Relaxed structures from a DFT study of As substituting for Si at the coincidence interface of B20 CoSi(001) with O-terminated α-quartz SiO2(0001)

They can include metastable forms and reference structures, such as a clean host or a free molecule. Learned potentials proposed many of the starting structures, and made any amorphous part.

A periodic cell (AsCo81O84Si115), relaxed in r2SCAN with the first 53 atoms held:
281
Lattice="8.7644 0 0 -4.3822 17.5288 0 0.4487 0.4788 22.386" pbc="T T T"
Si 4.961 2.106 0.055
Si 5.24 7.024 0.192
Co 1.742 8.999 0.379
Si 0.798 11.449 0.407
Si 0.875 2.585 0.453
Si -3.545 15.672 0.505
Si 0.904 15.664 0.513
Co 1.72 0.313 0.612
Co 6.08 4.742 0.554
Co 1.71 4.808 0.555
Si 0.775 6.864 0.585
Co 6.117 9.206 0.722
Co 1.696 13.531 0.729
Co 6.09 0.322 0.773
Co -2.66 13.545 0.801
Si -0.496 4.602 1.247
Si 8.269 0.207 1.279
Si -0.508 8.976 1.32
Si 3.877 13.313 1.329
Si 3.868 0.141 1.441
Co 3.057 2.437 1.383
Si 3.843 4.599 1.356
Co -1.408 6.84 1.446
Co 3.075 6.915 1.446
Si 3.875 9.056 1.356
Co -1.292 11.284 1.366
Si -0.504 13.457 1.439
Co 7.423 2.461 1.516
Co 2.893 11.208 1.535
Co -1.381 15.606 1.588
Co 3.031 15.618 1.562
Si 5.923 9.866 20.24
Si 1.779 1.91 20.289
Si 1.935 6.838 20.293
Si 1.665 12.05 20.29
Si -2.712 14.77 20.303
Si 1.408 17.558 20.334
Si 5.902 5.007 20.362
O 5.599 11.293 20.96
O 2.257 5.487 21.055
O 2.32 0.68 21.152
O 5.605 1.396 21.216
O 0.958 2.953 21.24
O -2.026 13.551 21.185
O 5.63 6.295 21.336
O 5.339 15.816 21.296
O 1.158 16.252 21.252
O 1.503 8 21.426
O 6.083 8.739 21.401
O 1.635 10.843 21.438
O 1.351 13.187 21.415
O 6.093 3.86 21.544
Si -2.283 12.115 22.076
Co 0.837 1.567 2.686
Co 5.19 1.59 2.737
Si 1.707 3.798 2.69
Si 6.035 3.792 2.654
Co 0.838 5.942 2.709
Co 5.183 5.953 2.684
Si 1.687 8.2 2.692
Si 6.039 8.173 2.728
Co 0.754 10.286 2.696
Co 5.196 10.338 2.792
Si -2.736 12.513 2.778
Si 1.657 12.565 2.794
Co 0.801 14.725 2.843
Co 5.151 14.711 2.783
Si -2.723 16.945 2.785
Si 1.685 16.941 2.814
Si -1.331 5.949 3.524
Si 3.064 5.975 3.54
Si -1.357 10.356 3.545
Si 3.05 1.588 3.56
Si 7.442 1.589 3.569
Co -0.405 3.724 3.597
Co 3.934 3.713 3.603
Co -0.445 8.096 3.618
Co 3.938 8.116 3.637
Si 3.041 10.354 3.585
Si -1.354 14.735 3.648
Si 3.038 14.732 3.634
Co -0.463 12.483 3.677
Co 3.91 12.479 3.686
Co -0.454 16.874 3.704
Co 3.942 16.886 3.675
Co 1.736 0.275 4.94
Co 6.133 0.265 4.945
Si 5.26 2.4 4.941
Co 1.757 4.632 4.873
Co 6.13 4.625 4.857
Si 0.88 6.776 4.925
Si 5.254 6.762 4.918
Co 1.731 9.029 4.886
Co 6.1 9.022 4.898
Co -2.662 13.409 4.946
Si 0.874 2.398 4.955
Si 0.851 11.163 4.965
Si 5.24 11.171 4.992
Co 1.723 13.403 4.971
Si -3.54 15.561 5.012
Si 0.858 15.565 5.035
Si -0.497 4.591 5.727
Si 3.89 4.575 5.736
Si -0.532 8.977 5.74
Si 3.855 0.216 5.845
Si 8.249 0.212 5.826
Co 3.015 2.427 5.835
Co 7.403 2.452 5.805
Co -1.376 6.814 5.764
Co 3.018 6.824 5.796
Si 3.867 8.974 5.769
Si -0.522 13.373 5.82
Si 3.855 13.351 5.821
Co -1.385 11.222 5.85
Co 2.964 11.221 5.853
Co -1.402 15.64 5.88
Co 2.99 15.619 5.873
Co 0.787 1.532 7.116
Co 5.206 1.526 7.066
Si 1.702 3.737 7.12
Co 0.84 5.899 7.061
Co 5.211 5.899 7.058
Si 1.698 8.121 7.134
Si 6.061 8.14 7.094
Co 0.811 10.235 7.063
Co 5.163 10.284 7.115
Co 0.807 14.69 7.137
Co 5.133 14.691 7.139
Si 6.099 3.725 7.167
Si -2.73 12.539 7.2
Si -2.729 16.919 7.241
Si 1.677 16.957 7.288
Si 1.639 12.484 7.351
Co 3.953 3.735 7.917
Si 3.059 5.942 7.923
Si -1.289 5.982 7.917
Co -0.446 8.081 7.929
Si 2.993 10.281 7.927
Si -1.393 14.7 7.906
Si 2.938 14.666 7.938
Si 7.405 1.54 7.99
Co -0.404 3.769 7.953
Co 3.909 8.064 8.038
Si -1.244 10.418 8.032
Co 3.895 12.479 8.022
Co -0.545 12.588 8.035
Si 3.154 1.585 8.073
Co 3.878 16.899 8.101
Co -0.427 16.872 8.178
Co 6.189 4.709 9.2
Co 6.146 9.04 9.168
Co 1.699 0.332 9.264
Co 1.73 4.647 9.255
Si 5.322 6.79 9.321
Co -2.748 13.34 9.344
Si 0.845 6.795 9.412
Co 1.772 8.901 9.386
Co 0.681 11.086 9.44
Co 1.704 15.976 9.413
Si 0.816 2.432 9.508
Si 5.24 11.106 9.451
Co 5.506 0.866 9.573
Co 1.874 13.335 9.593
Co 3.978 14.967 9.813
Co 7.248 2.663 9.869
Si 4.056 4.676 9.915
Co -0.507 14.751 9.904
Si -0.494 9.109 9.981
Co 2.922 11.066 9.968
Co 3.091 2.524 10.1
Co -1.303 6.985 10.124
Si 4.023 9.024 10.139
As -2.675 15.663 10.076
Si -0.473 4.727 10.164
Co 3.003 6.679 10.212
Si 3.169 17.531 10.205
Si -0.809 12.542 10.379
Si -0.79 17.743 10.483
Si 4.027 12.898 10.576
Si 1.701 14.765 11.27
Si 5.714 2.141 11.378
Si 1.927 5.109 11.407
Si 1.592 9.999 11.408
O 4.051 8.068 11.573
O 3.816 17.68 11.732
O 0.239 4.953 11.886
O 4.282 2.75 11.992
O 7.152 6.795 11.983
O -1.188 12.162 11.953
O 0.198 15.008 11.985
O -1.04 17.251 12.065
O 0.141 9.946 12.224
O 4.294 12.762 12.201
O 2.568 14.719 12.659
O 6.536 1.878 12.789
O 2.556 4.523 12.787
O 2.503 9.728 12.763
Si -0.664 5.975 12.931
Si -0.434 16.096 13.036
Si 7.886 1.004 13.084
Si 3.626 8.613 13.069
Si -0.543 11.169 13.058
Si 3.668 3.479 13.325
Si 3.671 13.74 13.324
O 0.368 1.938 13.55
O 0.475 6.836 13.682
O 4.868 9.292 13.804
O 0.545 12.021 13.891
O 4.818 14.67 13.928
O 7.37 4.988 13.978
O 3.022 7.421 13.975
O -1.573 10.453 14.044
O -1.449 15.288 13.989
O 0.663 16.814 13.953
O 4.805 4.282 14.101
O 2.926 2.366 14.209
O 3.167 17.541 14.314
O 3.009 12.831 14.473
Si 1.437 2.052 14.776
Si 1.643 7.075 14.765
Si 6.038 9.672 14.837
Si 6.152 4.571 14.947
Si -2.654 14.668 14.873
Si 1.633 12.247 15.065
Si 1.804 17.091 15.056
O -2.376 13.171 15.448
O 1.49 0.631 15.512
O 6.568 8.314 15.543
O 1.867 5.746 15.637
O 6.553 3.227 15.735
O 1.221 8.307 15.716
O 1.066 3.232 15.815
O 1.983 10.842 15.761
O 2.119 15.725 15.846
O 5.673 0.737 16.044
O 5.845 5.785 15.963
O 5.513 10.697 15.969
O 1.05 13.308 16.143
O -2.969 15.589 16.147
Si 1.485 9.595 16.645
Si 5.888 12.137 16.604
Si 1.435 4.565 16.654
Si 6.114 7.218 16.651
Si -3.015 17.093 16.71
Si 6.019 2.129 16.801
Si 1.484 14.679 16.901
O 4.73 7.701 17.33
O 4.533 12.644 17.318
O 0.1 10.002 17.366
O 4.701 2.705 17.523
O 0.1 4.972 17.468
O 0.167 15.339 17.545
O 4.348 17.261 17.498
O 2.689 4.374 17.648
O -1.712 17.273 17.642
O 2.626 9.276 17.73
O -1.678 11.954 17.687
O 7.282 7.069 17.76
O 7.199 1.882 17.868
O 2.61 14.346 18.013
Si 3.82 8.457 18.427
Si -0.636 10.962 18.43
Si 3.782 3.575 18.53
Si -0.535 6.004 18.539
Si 3.78 13.369 18.547
Si -0.673 16.367 18.478
Si 8.166 0.801 18.585
O 0.704 1.547 19.133
O 0.342 17.438 19.132
O 4.73 9.518 19.236
O 0.459 11.844 19.237
O 4.742 4.63 19.328
O 0.653 6.786 19.284
O 4.9 14.189 19.347
O 3.205 7.391 19.455
O -1.437 10.006 19.461
O 3.052 12.263 19.503
O -1.504 15.435 19.493
O 3.049 2.629 19.579
O 7.298 5.19 19.589
O 2.911 17.575 19.719

A periodic cell (AsCo81O84Si115), relaxed in r2SCAN with the first 53 atoms held:
281
Lattice="8.7644 0 0 -4.3822 17.5288 0 0.4487 0.4788 22.386" pbc="T T T"
Si 4.961 2.106 0.055
Si 5.24 7.024 0.192
Co 1.742 8.999 0.379
Si 0.798 11.449 0.407
Si 0.875 2.585 0.453
Si -3.545 15.672 0.505
Si 0.904 15.664 0.513
Co 1.72 0.313 0.612
Co 6.08 4.742 0.554
Co 1.71 4.808 0.555
Si 0.775 6.864 0.585
Co 6.117 9.206 0.722
Co 1.696 13.531 0.729
Co 6.09 0.322 0.773
Co -2.66 13.545 0.801
Si -0.496 4.602 1.247
Si 8.269 0.207 1.279
Si -0.508 8.976 1.32
Si 3.877 13.313 1.329
Si 3.868 0.141 1.441
Co 3.057 2.437 1.383
Si 3.843 4.599 1.356
Co -1.408 6.84 1.446
Co 3.075 6.915 1.446
Si 3.875 9.056 1.356
Co -1.292 11.284 1.366
Si -0.504 13.457 1.439
Co 7.423 2.461 1.516
Co 2.893 11.208 1.535
Co -1.381 15.606 1.588
Co 3.031 15.618 1.562
Si 5.923 9.866 20.24
Si 1.779 1.91 20.289
Si 1.935 6.838 20.293
Si 1.665 12.05 20.29
Si -2.712 14.77 20.303
Si 1.408 17.558 20.334
Si 5.902 5.007 20.362
O 5.599 11.293 20.96
O 2.257 5.487 21.055
O 2.32 0.68 21.152
O 5.605 1.396 21.216
O 0.958 2.953 21.24
O -2.026 13.551 21.185
O 5.63 6.295 21.336
O 5.339 15.816 21.296
O 1.158 16.252 21.252
O 1.503 8 21.426
O 6.083 8.739 21.401
O 1.635 10.843 21.438
O 1.351 13.187 21.415
O 6.093 3.86 21.544
Si -2.283 12.115 22.076
Co 0.839 1.567 2.687
Co 5.193 1.591 2.734
Si 1.707 3.799 2.691
Si 6.038 3.794 2.654
Co 0.838 5.943 2.71
Co 5.184 5.953 2.685
Si 1.688 8.2 2.693
Si 6.039 8.173 2.729
Co 0.755 10.286 2.695
Co 5.196 10.339 2.792
Si -2.735 12.514 2.778
Si 1.66 12.565 2.793
Co 0.806 14.725 2.841
Co 5.153 14.711 2.783
Si -2.721 16.946 2.785
Si 1.69 16.942 2.812
Si -1.329 5.95 3.525
Si 3.065 5.977 3.541
Si -1.356 10.355 3.545
Si 3.054 1.59 3.559
Si 7.447 1.592 3.569
Co -0.403 3.725 3.601
Co 3.936 3.716 3.603
Co -0.444 8.097 3.618
Co 3.938 8.118 3.637
Si 3.042 10.355 3.586
Si -1.35 14.734 3.645
Si 3.042 14.734 3.635
Co -0.46 12.482 3.672
Co 3.912 12.481 3.688
Co -0.447 16.876 3.698
Co 3.946 16.886 3.68
Co 1.741 0.278 4.941
Co 6.145 0.265 4.942
Si 5.269 2.403 4.935
Co 1.757 4.636 4.874
Co 6.136 4.627 4.86
Si 0.88 6.778 4.927
Si 5.255 6.764 4.918
Co 1.731 9.031 4.887
Co 6.099 9.022 4.898
Co -2.661 13.411 4.947
Si 0.876 2.401 4.96
Si 0.853 11.164 4.964
Si 5.24 11.173 4.993
Co 1.732 13.4 4.969
Si -3.533 15.563 5.014
Si 0.87 15.566 5.029
Si -0.495 4.592 5.739
Si 3.894 4.58 5.733
Si -0.532 8.98 5.74
Si 3.868 0.215 5.829
Si 8.254 0.216 5.837
Co 3.024 2.429 5.833
Co 7.408 2.454 5.81
Co -1.377 6.817 5.765
Co 3.019 6.827 5.799
Si 3.867 8.975 5.771
Co -1.385 11.221 5.843
Si -0.513 13.367 5.81
Si 3.864 13.358 5.826
Co 2.967 11.223 5.854
Co -1.389 15.633 5.862
Co 3 15.622 5.881
Co 0.776 1.538 7.119
Co 5.233 1.518 7.055
Si 1.708 3.751 7.11
Co 0.845 5.908 7.065
Co 5.212 5.903 7.058
Si 1.698 8.125 7.135
Si 6.059 8.144 7.098
Co 0.811 10.239 7.065
Co 5.16 10.287 7.115
Co 0.82 14.688 7.128
Si 6.112 3.73 7.174
Si -2.73 12.544 7.201
Co 5.152 14.717 7.154
Si -2.713 16.931 7.215
Si 1.643 12.486 7.347
Si 1.699 16.952 7.293
Co 3.959 3.749 7.913
Si 3.057 5.939 7.931
Si -1.287 5.986 7.911
Co -0.448 8.088 7.93
Si 2.993 10.288 7.933
Si -1.364 14.675 7.885
Si 7.389 1.538 8.015
Co -0.394 3.766 7.971
Co 3.905 8.066 8.044
Si -1.25 10.418 8.024
Co 3.896 12.481 8.017
Co -0.543 12.575 8.026
Si 2.946 14.657 7.952
Si 3.217 1.593 8.05
Co -0.428 16.855 8.13
Co 3.91 16.904 8.153
Co 1.758 0.383 9.213
Co 6.185 4.723 9.199
Co 6.142 9.053 9.171
Co 1.735 4.636 9.289
Si 5.317 6.798 9.324
Co -2.745 13.388 9.342
Si 0.847 6.805 9.409
Co 1.769 8.913 9.384
Co 0.68 11.1 9.437
Si 5.239 11.123 9.447
Co 1.65 15.956 9.413
Co 5.471 0.842 9.582
Co 1.858 13.318 9.602
As 0.824 2.42 9.708
Si -2.746 15.713 9.715
Co 3.914 14.987 9.844
Co 7.224 2.683 9.905
Si 4.06 4.67 9.927
Co -0.55 14.922 9.92
Si -0.495 9.127 9.981
Co 2.925 11.078 9.976
Co 3.224 2.486 10.095
Co -1.31 7.009 10.126
Si 4.021 9.037 10.143
Si -0.501 4.793 10.172
Co 2.999 6.685 10.221
Si 3.108 17.443 10.239
Si -0.81 12.624 10.366
Si -0.797 17.473 10.448
Si 4.057 12.913 10.588
Si 1.668 14.728 11.279
Si 5.683 2.099 11.386
Si 1.915 5.156 11.432
Si 1.589 10.008 11.406
O 4.041 8.069 11.571
O 3.799 17.672 11.731
O 0.222 4.986 11.893
O -1.173 12.206 11.937
O 4.244 2.687 12.007
O 7.134 6.824 11.989
O 0.164 14.967 11.998
O -1.094 17.19 12.078
O 0.122 9.968 12.199
O 4.287 12.756 12.219
O 2.546 14.708 12.665
O 6.506 1.847 12.799
O 2.536 4.501 12.782
O 2.474 9.709 12.77
Si -0.692 5.996 12.939
Si -0.565 11.188 13.039
Si 7.863 0.986 13.091
Si 3.604 8.599 13.07
Si -0.467 16.057 13.056
Si 3.642 3.453 13.325
Si 3.652 13.733 13.336
O 0.343 1.921 13.559
O 0.444 6.849 13.703
O 4.836 9.28 13.816
O 0.519 12.014 13.902
O 7.342 4.992 13.968
O 3.002 7.397 13.966
O -1.613 10.458 14
O 4.79 14.666 13.953
O -1.462 15.247 14.023
O 0.638 16.789 13.957
O 4.787 4.259 14.088
O 2.899 2.356 14.225
O 3.148 17.512 14.311
O 2.986 12.821 14.479
Si 1.413 2.029 14.787
Si 1.631 7.057 14.773
Si 6.027 9.662 14.823
Si 6.129 4.562 14.939
Si -2.679 14.644 14.895
Si 1.613 12.233 15.071
Si 1.783 17.071 15.055
O 1.471 0.601 15.508
O 6.568 8.3 15.52
O -2.398 13.144 15.452
O 1.851 5.713 15.621
O 6.539 3.22 15.727
O 1.231 8.28 15.743
O 1.043 3.201 15.836
O 1.968 10.823 15.754
O 2.103 15.707 15.847
O 5.663 0.727 16.038
O 5.82 5.777 15.955
O 5.518 10.67 15.977
O 1.036 13.29 16.158
O -2.98 15.562 16.174
Si 6.11 7.212 16.637
Si 5.88 12.113 16.613
Si 1.427 4.543 16.656
Si 1.484 9.583 16.653
Si -3.02 17.074 16.718
Si 6.015 2.119 16.795
Si 1.477 14.663 16.908
O 4.733 7.705 17.325
O 4.526 12.618 17.328
O 0.098 9.99 17.373
O 4.703 2.694 17.528
O 0.102 4.962 17.477
O 4.347 17.246 17.512
O 2.692 4.363 17.64
O 0.165 15.328 17.555
O -1.71 17.266 17.637
O 7.283 7.058 17.741
O 2.631 9.284 17.738
O -1.681 11.941 17.693
O 7.202 1.872 17.854
O 2.611 14.335 18.012
Si 3.823 8.455 18.426
Si -0.634 10.955 18.434
Si 3.784 3.57 18.529
Si -0.535 6.003 18.537
Si -0.672 16.365 18.48
Si 8.167 0.799 18.586
Si 3.782 13.361 18.551
O 0.704 1.548 19.131
O 0.343 17.438 19.13
O 4.734 9.517 19.234
O 0.463 11.842 19.233
O 4.744 4.627 19.326
O 0.653 6.788 19.282
O 4.904 14.187 19.342
O 3.206 7.389 19.452
O -1.433 10.002 19.47
O 3.057 12.261 19.513
O -1.504 15.439 19.498
O 3.049 2.628 19.58
O 7.297 5.195 19.59
O 2.911 17.579 19.723

A periodic cell (AsCo81O84Si115), relaxed in r2SCAN with the first 53 atoms held:
281
Lattice="8.7644 0 0 -4.3822 17.5288 0 0.4487 0.4788 22.386" pbc="T T T"
Si 4.961 2.106 0.055
Si 5.24 7.024 0.192
Co 1.742 8.999 0.379
Si 0.798 11.449 0.407
Si 0.875 2.585 0.453
Si -3.545 15.672 0.505
Si 0.904 15.664 0.513
Co 1.72 0.313 0.612
Co 6.08 4.742 0.554
Co 1.71 4.808 0.555
Si 0.775 6.864 0.585
Co 6.117 9.206 0.722
Co 1.696 13.531 0.729
Co 6.09 0.322 0.773
Co -2.66 13.545 0.801
Si -0.496 4.602 1.247
Si 8.269 0.207 1.279
Si -0.508 8.976 1.32
Si 3.877 13.313 1.329
Si 3.868 0.141 1.441
Co 3.057 2.437 1.383
Si 3.843 4.599 1.356
Co -1.408 6.84 1.446
Co 3.075 6.915 1.446
Si 3.875 9.056 1.356
Co -1.292 11.284 1.366
Si -0.504 13.457 1.439
Co 7.423 2.461 1.516
Co 2.893 11.208 1.535
Co -1.381 15.606 1.588
Co 3.031 15.618 1.562
Si 5.923 9.866 20.24
Si 1.779 1.91 20.289
Si 1.935 6.838 20.293
Si 1.665 12.05 20.29
Si -2.712 14.77 20.303
Si 1.408 17.558 20.334
Si 5.902 5.007 20.362
O 5.599 11.293 20.96
O 2.257 5.487 21.055
O 2.32 0.68 21.152
O 5.605 1.396 21.216
O 0.958 2.953 21.24
O -2.026 13.551 21.185
O 5.63 6.295 21.336
O 5.339 15.816 21.296
O 1.158 16.252 21.252
O 1.503 8 21.426
O 6.083 8.739 21.401
O 1.635 10.843 21.438
O 1.351 13.187 21.415
O 6.093 3.86 21.544
Si -2.283 12.115 22.076
Co 0.838 1.568 2.688
Co 5.192 1.591 2.738
Si 1.708 3.799 2.691
Si 6.036 3.793 2.655
Co 0.84 5.943 2.71
Co 5.184 5.953 2.686
Si 1.689 8.201 2.692
Si 6.04 8.174 2.728
Co 0.756 10.287 2.694
Co 5.198 10.34 2.791
Si -2.733 12.514 2.778
Si 1.661 12.567 2.793
Co 0.806 14.726 2.841
Co 5.154 14.711 2.783
Si -2.721 16.946 2.784
Si 1.689 16.943 2.813
Si -1.33 5.95 3.525
Si 3.066 5.976 3.542
Si -1.354 10.357 3.544
Si 3.053 1.591 3.56
Si 7.445 1.592 3.57
Co -0.405 3.727 3.597
Co 3.934 3.716 3.606
Co -0.442 8.098 3.617
Co 3.939 8.118 3.636
Si 3.045 10.356 3.585
Si -1.349 14.736 3.645
Si 3.042 14.734 3.634
Co -0.459 12.483 3.673
Co 3.913 12.482 3.687
Co -0.449 16.877 3.7
Co 3.945 16.887 3.677
Co 1.742 0.28 4.939
Co 6.137 0.266 4.945
Si 5.262 2.401 4.942
Co 1.76 4.633 4.877
Co 6.13 4.625 4.863
Si 0.885 6.779 4.922
Si 5.256 6.766 4.917
Co 1.734 9.032 4.886
Co 6.102 9.024 4.896
Co -2.658 13.411 4.946
Si 0.877 2.404 4.955
Si 0.858 11.166 4.963
Si 5.244 11.175 4.992
Co 1.734 13.402 4.97
Si -3.533 15.563 5.013
Si 0.869 15.566 5.031
Si -0.495 4.593 5.726
Si 3.891 4.582 5.741
Si -0.526 8.984 5.737
Si 3.864 0.218 5.834
Si 8.251 0.212 5.827
Co 3.024 2.439 5.845
Co 7.402 2.455 5.81
Co -1.372 6.822 5.758
Co 3.019 6.827 5.799
Si 3.869 8.977 5.769
Co -1.38 11.225 5.844
Si -0.51 13.371 5.811
Si 3.866 13.357 5.825
Co 2.97 11.225 5.854
Co -1.39 15.638 5.864
Co 2.999 15.62 5.88
Co 0.773 1.54 7.108
Co 5.214 1.52 7.075
Si 1.701 3.743 7.13
Co 0.845 5.902 7.058
Co 5.212 5.907 7.056
Si 1.704 8.127 7.134
Si 6.07 8.156 7.088
Co 0.82 10.241 7.063
Co 5.165 10.289 7.112
Co 0.824 14.69 7.133
Si 6.094 3.723 7.173
Si -2.724 12.543 7.201
Co 5.153 14.712 7.151
Si -2.718 16.929 7.221
Si 1.688 16.952 7.292
Si 1.65 12.489 7.351
Si 3.056 5.945 7.938
Si -1.269 6.001 7.897
Co -0.436 8.095 7.931
Si 2.998 10.289 7.936
Si -1.362 14.677 7.881
Si 7.4 1.533 8.001
Co -0.412 3.763 7.957
Co 3.941 3.753 7.953
Co 3.911 8.067 8.042
Si -1.234 10.427 8.029
Co 3.905 12.479 8.017
Co -0.535 12.582 8.03
Si 2.953 14.658 7.952
Si 3.167 1.584 8.054
Co -0.438 16.859 8.149
Co 3.899 16.901 8.121
Co 1.703 0.384 9.227
Co 6.239 4.743 9.181
Co 6.159 9.065 9.165
Co 1.705 4.642 9.275
Si 5.367 6.841 9.274
Co -2.735 13.386 9.34
Si 0.849 6.801 9.416
Co 1.786 8.905 9.39
Co 0.699 11.1 9.438
Si 5.251 11.125 9.449
Co 1.687 15.968 9.416
Si 0.787 2.439 9.52
Co 5.457 0.825 9.596
Co 1.883 13.323 9.603
Si -2.704 15.709 9.73
Co 3.948 14.998 9.834
Co 7.199 2.657 9.874
Co -0.518 14.88 9.91
Si -0.481 9.124 9.988
Co 2.943 11.074 9.981
Co 3.111 2.459 10.1
As 4.143 4.606 10.053
Co -1.294 7.004 10.127
Si 4.036 9.027 10.146
Si -0.478 4.73 10.166
Co 2.992 6.664 10.223
Si 3.164 17.509 10.216
Si -0.801 12.612 10.368
Si -0.851 17.537 10.463
Si 4.068 12.922 10.583
Si 1.683 14.742 11.276
Si 5.674 2.037 11.412
Si 1.872 5.103 11.433
Si 1.599 10.004 11.406
O 4.053 8.055 11.571
O 3.826 17.663 11.734
O 0.194 4.951 11.905
O -1.171 12.191 11.936
O 7.136 6.821 11.987
O 0.174 14.978 11.987
O 4.238 2.589 12.063
O -1.123 17.18 12.081
O 0.131 9.958 12.198
O 4.293 12.759 12.213
O 2.554 14.711 12.666
O 6.546 1.846 12.8
O 2.525 4.445 12.766
O 2.484 9.7 12.769
Si -0.696 5.991 12.941
Si -0.557 11.178 13.039
Si 7.895 0.974 13.094
Si 3.614 8.589 13.069
Si -0.463 16.059 13.05
Si 3.643 3.423 13.339
Si 3.66 13.734 13.334
O 0.369 1.913 13.568
O 0.46 6.837 13.686
O 4.848 9.274 13.811
O 0.529 12.01 13.895
O 4.804 14.664 13.948
O 0.648 16.803 13.933
O 7.339 5.007 13.987
O 3.012 7.39 13.969
O -1.6 10.449 14.006
O -1.443 15.242 14.03
O 4.788 4.267 14.066
O 2.913 2.359 14.288
O 3.163 17.505 14.314
O 2.994 12.821 14.477
Si 1.417 2.024 14.813
Si 1.636 7.05 14.768
Si 6.034 9.655 14.823
Si 6.117 4.564 14.94
Si -2.667 14.638 14.894
Si 1.787 17.07 15.043
Si 1.62 12.229 15.066
O -2.393 13.136 15.448
O 1.463 0.593 15.525
O 6.57 8.291 15.52
O 1.849 5.704 15.617
O 6.525 3.22 15.724
O 1.232 8.274 15.735
O 1.972 10.817 15.748
O 2.092 15.702 15.833
O 1.025 3.195 15.854
O 5.663 0.723 16.029
O 5.8 5.773 15.962
O 5.522 10.664 15.975
O 1.04 13.282 16.154
O -2.974 15.551 16.176
Si 6.105 7.207 16.639
Si 1.484 9.577 16.647
Si 5.884 12.107 16.61
Si 1.426 4.541 16.66
Si -3.019 17.06 16.727
Si 6.014 2.112 16.791
Si 1.479 14.658 16.901
O 4.731 7.709 17.326
O 4.531 12.612 17.328
O 0.099 9.985 17.368
O 4.706 2.684 17.535
O 0.104 4.965 17.483
O 4.351 17.227 17.527
O 2.696 4.359 17.637
O 0.169 15.319 17.559
O -1.706 17.257 17.64
O 7.278 7.053 17.742
O 2.628 9.281 17.735
O -1.677 11.938 17.69
O 7.208 1.861 17.841
O 2.619 14.335 18
Si 3.821 8.457 18.427
Si -0.632 10.95 18.432
Si 3.786 3.567 18.528
Si -0.536 6.004 18.54
Si 3.785 13.36 18.547
Si -0.667 16.358 18.481
Si 8.169 0.793 18.586
O 0.705 1.548 19.129
O 0.348 17.434 19.127
O 4.731 9.519 19.236
O 0.464 11.837 19.233
O 4.746 4.626 19.323
O 0.651 6.793 19.284
O 4.906 14.187 19.339
O 3.206 7.389 19.452
O -1.434 9.999 19.467
O 3.055 12.265 19.511
O -1.499 15.436 19.502
O 3.05 2.629 19.583
O 7.299 5.194 19.594
O 2.912 17.582 19.727
